Relaxed structures from a DFT study of Ge on Si's site at the 30° Shockley partial in Si (Fd-3m)

They can include metastable forms and reference structures, such as a clean host or a free molecule. Learned potentials proposed many of the starting structures, and made any amorphous part.

The defect in the perfect supercell (GeSi575), relaxed in r2SCAN:
576
Lattice="20.0042 -18.8602 0 20.0042 18.8602 0 0 0 15.3993" pbc="T T T"
Si 20.004 -16.502 0
Si 22.227 -15.717 0
Si 15.559 -13.358 0
Si 22.227 -13.359 0
Si 17.782 -12.573 0
Si 24.449 -12.574 0
Si 11.113 -10.216 0
Si 17.781 -10.216 0
Si 24.448 -10.216 0
Si 13.336 -9.43 0
Si 20.004 -9.43 0
Si 26.671 -9.431 0.001
Si 13.336 -7.072 0
Si 20.004 -7.072 0
Si 26.666 -7.073 0.003
Si 8.891 -6.287 0
Si 15.559 -6.287 0
Si 22.226 -6.287 0
Si 28.887 -6.287 0.004
Si 8.891 -3.929 0
Si 15.559 -3.929 0
Si 22.227 -3.929 0
Si 28.895 -3.928 -0.001
Si 35.563 -3.929 0.001
Si 4.446 -3.143 0
Si 11.114 -3.143 0
Si 17.782 -3.144 0
Si 24.449 -3.143 0
Si 31.115 -3.135 0.004
Si 4.445 -0.786 0
Si 11.113 -0.786 0
Si 17.781 -0.786 0
Si 24.449 -0.786 0
Si 31.115 -0.779 0.003
Si 37.786 -0.785 0
Si 0 0 0
Si 6.668 0 0
Si 13.336 0 0
Si 20.004 0 0
Si 26.672 0.001 0
Si 33.34 0.002 0.001
Si 6.668 2.357 0
Si 13.336 2.357 0
Si 20.005 2.357 0
Si 26.672 2.358 0
Si 33.341 2.359 0
Si 8.891 3.143 0
Si 15.559 3.143 0
Si 22.227 3.144 0
Si 28.895 3.145 0
Si 35.563 3.144 0
Si 8.891 5.501 0
Si 15.559 5.5 0
Si 22.227 5.501 0
Si 28.895 5.502 0
Si 11.113 6.287 0
Si 17.782 6.286 0
Si 24.45 6.287 0
Si 31.118 6.287 0
Si 11.113 8.645 0.001
Si 17.782 8.644 0
Si 24.45 8.644 0
Si 13.339 9.423 0.005
Si 20.004 9.43 0
Si 26.672 9.431 0
Si 13.353 11.776 0.028
Si 20.005 11.788 0
Si 26.673 11.788 0
Si 15.566 12.573 0.005
Si 22.228 12.574 0
Si 22.227 14.931 0
Si 17.781 15.717 0
Si 18.893 -15.716 1.925
Si 18.893 -13.359 1.925
Si 25.561 -13.359 1.925
Si 14.447 -12.573 1.925
Si 21.115 -12.573 1.925
Si 14.447 -10.215 1.925
Si 21.115 -10.216 1.925
Si 27.783 -10.216 1.925
Si 10.002 -9.43 1.925
Si 16.67 -9.43 1.925
Si 23.337 -9.43 1.925
Si 10.003 -7.072 1.925
Si 16.67 -7.072 1.925
Si 23.335 -7.073 1.926
Si 30.007 -7.073 1.925
Si 12.225 -6.286 1.925
Si 18.893 -6.287 1.925
Si 25.557 -6.286 1.927
Si 32.23 -6.287 1.932
Si 5.557 -3.929 1.925
Si 12.225 -3.929 1.925
Si 18.893 -3.929 1.925
Si 25.561 -3.929 1.925
Si 32.23 -3.929 1.925
Si 7.779 -3.143 1.925
Si 14.447 -3.143 1.925
Si 21.115 -3.143 1.925
Si 27.783 -3.143 1.925
Si 34.452 -3.142 1.926
Si 1.111 -0.786 1.925
Si 7.779 -0.786 1.925
Si 14.447 -0.786 1.925
Si 21.115 -0.786 1.925
Si 27.783 -0.785 1.925
Si 34.452 -0.785 1.925
Si 3.334 0 1.925
Si 10.002 0 1.925
Si 16.67 0 1.925
Si 23.338 0 1.925
Si 30.004 0.004 1.927
Si 36.674 0.001 1.925
Si 3.334 2.358 1.925
Si 10.002 2.357 1.925
Si 16.671 2.357 1.925
Si 23.339 2.358 1.925
Si 30.006 2.361 1.926
Si 36.675 2.358 1.925
Si 5.557 3.143 1.925
Si 12.225 3.143 1.925
Si 18.893 3.143 1.925
Si 25.561 3.144 1.925
Si 32.229 3.145 1.925
Si 12.225 5.5 1.925
Si 18.893 5.501 1.925
Si 25.561 5.501 1.925
Si 32.229 5.502 1.925
Si 7.779 6.287 1.925
Si 14.449 6.282 1.927
Si 21.116 6.287 1.925
Si 27.784 6.288 1.925
Si 14.45 8.638 1.928
Si 21.116 8.644 1.925
Si 27.783 8.645 1.925
Si 10.002 9.43 1.926
Si 16.671 9.429 1.926
Si 23.338 9.43 1.925
Si 16.677 11.787 1.928
Si 23.339 11.788 1.925
Si 18.898 12.574 1.927
Si 25.562 12.574 1.925
Si 18.893 14.931 1.925
Si 21.116 15.717 1.925
Si 20.005 -16.502 3.85
Si 22.227 -15.717 3.85
Si 15.559 -13.359 3.85
Si 22.227 -13.359 3.85
Si 17.781 -12.573 3.85
Si 24.45 -12.573 3.85
Si 11.113 -10.215 3.85
Si 17.781 -10.216 3.85
Si 24.449 -10.216 3.85
Si 13.336 -9.43 3.85
Si 20.003 -9.43 3.85
Si 26.672 -9.43 3.85
Si 13.336 -7.072 3.85
Si 26.672 -7.072 3.85
Si 8.891 -6.286 3.85
Si 15.559 -6.287 3.85
Si 28.895 -6.286 3.85
Si 8.891 -3.929 3.85
Si 15.559 -3.929 3.85
Si 22.227 -3.929 3.85
Si 28.895 -3.929 3.85
Si 4.446 -3.143 3.85
Si 11.114 -3.143 3.85
Si 17.782 -3.144 3.85
Si 24.449 -3.143 3.85
Si 31.118 -3.143 3.85
Si 4.445 -0.786 3.85
Si 11.113 -0.786 3.85
Si 17.782 -0.786 3.85
Si 24.449 -0.785 3.85
Si 31.117 -0.785 3.85
Si 37.786 -0.786 3.85
Si 0 0 3.85
Si 6.668 0 3.85
Si 13.336 0 3.85
Si 20.004 0 3.85
Si 33.34 0.001 3.85
Si 6.668 2.358 3.85
Si 13.337 2.357 3.85
Si 20.005 2.357 3.85
Si 26.672 2.358 3.85
Si 33.34 2.358 3.85
Si 8.891 3.143 3.85
Si 22.227 3.143 3.85
Si 35.563 3.144 3.85
Si 8.891 5.501 3.85
Si 22.227 5.501 3.85
Si 24.45 6.287 3.85
Si 31.118 6.288 3.85
Si 24.45 8.644 3.85
Si 26.672 9.431 3.85
Si 26.673 11.788 3.85
Si 22.227 14.931 3.85
Si 17.782 15.717 3.85
Si 20.003 -7.073 3.85
Si 22.225 -6.287 3.851
Si 35.564 -3.929 3.85
Si 26.672 0.001 3.85
Si 15.56 3.141 3.85
Si 28.894 3.145 3.851
Si 15.56 5.498 3.851
Si 28.895 5.503 3.85
Si 11.114 6.286 3.85
Si 17.782 6.286 3.85
Si 11.113 8.644 3.85
Si 17.782 8.644 3.85
Si 13.336 9.429 3.85
Si 20.005 9.43 3.85
Si 13.337 11.787 3.854
Si 20.007 11.787 3.851
Si 15.56 12.574 3.85
Si 22.229 12.574 3.85
Si 18.893 -15.717 5.775
Si 18.893 -13.359 5.775
Si 25.561 -13.359 5.775
Si 14.447 -12.573 5.775
Si 21.115 -12.573 5.775
Si 14.447 -10.216 5.775
Si 21.115 -10.216 5.775
Si 27.783 -10.216 5.775
Si 10.002 -9.43 5.775
Si 16.669 -9.43 5.775
Si 23.337 -9.43 5.775
Si 10.002 -7.072 5.775
Si 16.669 -7.072 5.775
Si 23.338 -7.073 5.775
Si 30.006 -7.073 5.775
Si 12.225 -6.286 5.775
Si 18.892 -6.287 5.775
Si 25.561 -6.287 5.775
Si 32.229 -6.286 5.775
Si 5.557 -3.929 5.775
Si 12.225 -3.929 5.775
Si 18.893 -3.929 5.775
Si 25.561 -3.929 5.775
Si 32.229 -3.929 5.775
Si 7.78 -3.143 5.775
Si 14.447 -3.143 5.775
Si 21.115 -3.143 5.775
Si 27.784 -3.143 5.775
Si 34.452 -3.143 5.775
Si 1.111 -0.786 5.775
Si 7.779 -0.786 5.775
Si 14.447 -0.786 5.775
Si 21.115 -0.786 5.775
Si 27.783 -0.786 5.775
Si 34.451 -0.785 5.775
Si 3.334 0 5.775
Si 10.002 0 5.775
Si 16.67 -0.001 5.775
Si 23.337 0 5.775
Si 30.006 0.001 5.775
Si 36.674 0 5.775
Si 3.334 2.358 5.775
Si 10.003 2.357 5.775
Si 16.671 2.355 5.775
Si 23.338 2.358 5.775
Si 30.006 2.358 5.775
Si 36.675 2.358 5.775
Si 5.557 3.144 5.775
Si 12.225 3.143 5.775
Si 18.893 3.143 5.775
Si 25.561 3.144 5.775
Si 32.229 3.144 5.775
Si 12.225 5.5 5.775
Si 18.894 5.5 5.775
Si 25.561 5.501 5.775
Si 32.229 5.502 5.775
Si 7.779 6.287 5.775
Si 14.448 6.286 5.775
Si 21.116 6.287 5.775
Si 27.783 6.288 5.775
Si 14.448 8.643 5.775
Si 21.116 8.644 5.775
Si 27.783 8.645 5.775
Si 10.002 9.43 5.775
Si 16.67 9.43 5.775
Si 23.339 9.43 5.775
Si 16.672 11.788 5.775
Si 23.341 11.788 5.775
Si 18.894 12.574 5.775
Si 25.563 12.574 5.775
Si 18.893 14.931 5.775
Si 21.116 15.717 5.775
Si 20.005 -16.502 7.7
Si 22.227 -15.717 7.7
Si 15.559 -13.359 7.7
Si 22.227 -13.359 7.7
Si 17.781 -12.573 7.7
Si 24.45 -12.573 7.7
Si 11.113 -10.215 7.7
Si 17.781 -10.216 7.7
Si 24.449 -10.216 7.7
Si 13.336 -9.43 7.7
Si 20.003 -9.43 7.7
Si 26.672 -9.43 7.7
Si 13.336 -7.072 7.7
Si 20.003 -7.073 7.699
Si 26.672 -7.072 7.7
Si 8.891 -6.286 7.7
Si 15.559 -6.286 7.7
Si 22.225 -6.287 7.699
Si 28.895 -6.286 7.7
Si 8.891 -3.929 7.7
Si 15.559 -3.929 7.7
Si 22.227 -3.929 7.7
Si 28.895 -3.929 7.7
Si 35.563 -3.929 7.7
Si 4.446 -3.143 7.7
Si 11.114 -3.143 7.7
Si 17.782 -3.144 7.7
Si 24.449 -3.143 7.7
Si 31.118 -3.143 7.7
Si 4.445 -0.786 7.7
Si 11.113 -0.786 7.7
Si 17.781 -0.786 7.7
Si 24.449 -0.786 7.699
Si 31.117 -0.785 7.7
Si 37.786 -0.786 7.7
Si 0 0 7.7
Si 6.668 0 7.7
Si 13.336 0 7.7
Si 20.004 0 7.7
Si 26.672 0 7.7
Si 33.34 0.001 7.7
Si 6.668 2.358 7.7
Si 13.337 2.357 7.7
Si 20.005 2.357 7.7
Si 26.672 2.358 7.7
Si 33.34 2.358 7.7
Si 8.891 3.143 7.7
Si 15.56 3.141 7.699
Si 22.227 3.143 7.7
Si 28.895 3.145 7.699
Si 35.563 3.144 7.7
Si 8.891 5.501 7.7
Si 15.56 5.498 7.698
Si 22.227 5.501 7.7
Si 28.895 5.502 7.699
Si 11.114 6.286 7.7
Si 17.782 6.286 7.699
Si 24.45 6.287 7.7
Si 31.118 6.288 7.7
Si 11.113 8.644 7.7
Si 17.782 8.644 7.699
Si 24.45 8.644 7.7
Si 13.336 9.429 7.699
Si 20.005 9.43 7.7
Si 26.672 9.431 7.7
Si 13.337 11.787 7.696
Si 20.007 11.787 7.698
Si 26.673 11.788 7.7
Si 15.56 12.574 7.699
Si 22.229 12.574 7.699
Si 22.227 14.931 7.7
Si 17.782 15.717 7.7
Si 18.893 -15.717 9.625
Si 18.893 -13.359 9.624
Si 25.561 -13.359 9.625
Si 14.447 -12.573 9.624
Si 21.115 -12.573 9.624
Si 14.447 -10.215 9.624
Si 21.115 -10.216 9.624
Si 27.783 -10.216 9.624
Si 10.002 -9.43 9.625
Si 16.67 -9.43 9.625
Si 23.337 -9.43 9.624
Si 10.002 -7.072 9.625
Si 16.67 -7.072 9.624
Si 23.335 -7.073 9.623
Si 30.007 -7.073 9.625
Si 12.225 -6.286 9.625
Si 18.893 -6.287 9.625
Si 25.557 -6.286 9.623
Si 32.23 -6.287 9.617
Si 5.557 -3.929 9.625
Si 12.225 -3.929 9.625
Si 18.893 -3.929 9.625
Si 25.561 -3.929 9.624
Si 32.23 -3.928 9.625
Si 7.779 -3.143 9.625
Si 14.447 -3.143 9.625
Si 21.115 -3.143 9.624
Si 27.784 -3.143 9.625
Si 34.452 -3.142 9.624
Si 1.111 -0.786 9.624
Si 7.779 -0.786 9.625
Si 14.447 -0.786 9.625
Si 21.115 -0.786 9.624
Si 27.783 -0.785 9.624
Si 34.451 -0.785 9.624
Si 3.334 0 9.624
Si 10.002 0 9.625
Si 16.67 0 9.625
Si 23.338 0 9.625
Si 30.004 0.004 9.622
Si 36.674 0.001 9.625
Si 3.334 2.358 9.624
Si 10.002 2.357 9.625
Si 16.671 2.357 9.625
Si 23.338 2.358 9.625
Si 30.006 2.361 9.623
Si 36.675 2.358 9.624
Si 5.557 3.143 9.625
Si 12.225 3.143 9.625
Si 18.893 3.143 9.625
Si 25.561 3.144 9.625
Si 32.229 3.145 9.624
Si 12.225 5.5 9.624
Si 18.893 5.501 9.625
Si 25.561 5.501 9.625
Si 32.229 5.502 9.624
Si 7.779 6.287 9.625
Si 14.449 6.282 9.623
Si 21.116 6.287 9.625
Si 27.783 6.288 9.624
Si 14.45 8.638 9.621
Si 21.116 8.644 9.624
Si 27.783 8.645 9.625
Si 10.001 9.43 9.624
Si 16.671 9.429 9.624
Si 23.338 9.43 9.625
Si 16.676 11.787 9.621
Si 23.339 11.788 9.625
Si 18.897 12.574 9.623
Si 25.562 12.574 9.625
Si 18.893 14.931 9.624
Si 21.116 15.717 9.625
Si 20.005 -16.502 11.549
Si 22.227 -15.717 11.549
Si 15.559 -13.359 11.549
Si 22.227 -13.359 11.549
Si 17.782 -12.573 11.549
Si 24.449 -12.574 11.549
Si 11.113 -10.215 11.549
Si 17.781 -10.216 11.549
Si 24.448 -10.216 11.549
Si 13.336 -9.43 11.549
Si 20.004 -9.43 11.549
Si 26.671 -9.43 11.549
Si 13.336 -7.072 11.549
Si 20.004 -7.073 11.549
Si 26.666 -7.073 11.547
Si 8.891 -6.286 11.55
Si 15.559 -6.287 11.549
Si 22.226 -6.287 11.549
Si 28.887 -6.287 11.546
Si 8.891 -3.929 11.549
Si 15.559 -3.929 11.549
Si 22.227 -3.929 11.549
Si 35.563 -3.929 11.549
Si 4.445 -3.143 11.549
Si 11.114 -3.143 11.549
Si 17.782 -3.144 11.549
Si 24.449 -3.143 11.549
Si 31.116 -3.135 11.546
Si 4.445 -0.786 11.549
Si 11.113 -0.786 11.549
Si 17.781 -0.786 11.549
Si 24.449 -0.786 11.549
Si 31.115 -0.78 11.546
Si 37.786 -0.786 11.549
Si 0 0 11.549
Si 6.668 0 11.549
Si 13.336 0 11.549
Si 20.004 0 11.549
Si 26.672 0.001 11.549
Si 33.34 0.002 11.549
Si 6.668 2.357 11.549
Si 13.336 2.357 11.55
Si 20.005 2.357 11.549
Si 26.672 2.358 11.549
Si 33.341 2.359 11.549
Si 8.891 3.143 11.549
Si 15.559 3.143 11.55
Si 22.227 3.144 11.549
Si 28.895 3.145 11.549
Si 35.563 3.144 11.549
Si 8.891 5.501 11.549
Si 15.559 5.5 11.55
Si 22.227 5.501 11.549
Si 28.895 5.502 11.549
Si 11.114 6.287 11.549
Si 17.782 6.286 11.549
Si 24.45 6.287 11.549
Si 31.118 6.287 11.549
Si 11.113 8.645 11.549
Si 17.782 8.644 11.549
Si 24.45 8.645 11.549
Si 13.339 9.423 11.545
Si 20.004 9.43 11.549
Si 26.672 9.431 11.549
Si 13.353 11.776 11.522
Si 20.005 11.788 11.55
Si 26.673 11.788 11.549
Si 15.566 12.573 11.545
Si 22.228 12.574 11.55
Si 22.227 14.931 11.55
Si 17.782 15.717 11.549
Si 28.895 -3.929 11.55
Si 18.894 -15.715 13.474
Si 18.893 -13.358 13.474
Si 25.559 -13.362 13.474
Si 14.447 -12.573 13.474
Si 21.116 -12.573 13.474
Si 14.447 -10.216 13.474
Si 21.115 -10.215 13.474
Si 27.779 -10.221 13.474
Si 10.002 -9.43 13.474
Si 16.67 -9.43 13.474
Si 23.338 -9.43 13.474
Si 10.003 -7.072 13.474
Si 16.67 -7.072 13.474
Si 23.337 -7.072 13.474
Si 29.973 -7.084 13.475
Si 12.225 -6.287 13.474
Si 18.893 -6.287 13.474
Si 25.56 -6.286 13.474
Ge 32.229 -6.287 13.475
Si 5.557 -3.929 13.474
Si 12.225 -3.929 13.474
Si 18.893 -3.929 13.474
Si 25.561 -3.929 13.474
Si 32.229 -3.894 13.474
Si 7.78 -3.143 13.474
Si 14.447 -3.143 13.474
Si 21.115 -3.143 13.474
Si 27.783 -3.142 13.474
Si 34.456 -3.135 13.474
Si 1.111 -0.786 13.474
Si 7.779 -0.786 13.474
Si 14.447 -0.786 13.474
Si 21.115 -0.786 13.474
Si 27.783 -0.785 13.474
Si 34.455 -0.78 13.474
Si 3.333 0 13.474
Si 10.002 0 13.474
Si 16.67 0 13.474
Si 23.338 0 13.474
Si 30.006 0.002 13.474
Si 36.677 0.004 13.474
Si 3.333 2.357 13.474
Si 10.003 2.358 13.474
Si 16.671 2.357 13.474
Si 23.338 2.358 13.474
Si 30.006 2.359 13.474
Si 36.676 2.36 13.474
Si 5.556 3.142 13.475
Si 12.225 3.143 13.475
Si 18.893 3.143 13.474
Si 25.561 3.144 13.474
Si 32.229 3.144 13.474
Si 12.225 5.501 13.475
Si 18.893 5.501 13.474
Si 25.561 5.501 13.474
Si 32.229 5.502 13.474
Si 7.777 6.283 13.475
Si 14.448 6.287 13.475
Si 21.116 6.287 13.474
Si 27.784 6.288 13.474
Si 14.448 8.644 13.474
Si 21.116 8.644 13.474
Si 27.783 8.645 13.474
Si 9.996 9.423 13.475
Si 16.671 9.429 13.474
Si 23.338 9.43 13.474
Si 16.671 11.787 13.475
Si 23.339 11.788 13.474
Si 18.893 12.573 13.475
Si 25.562 12.574 13.474
Si 18.893 14.931 13.475
Si 21.115 15.717 13.474
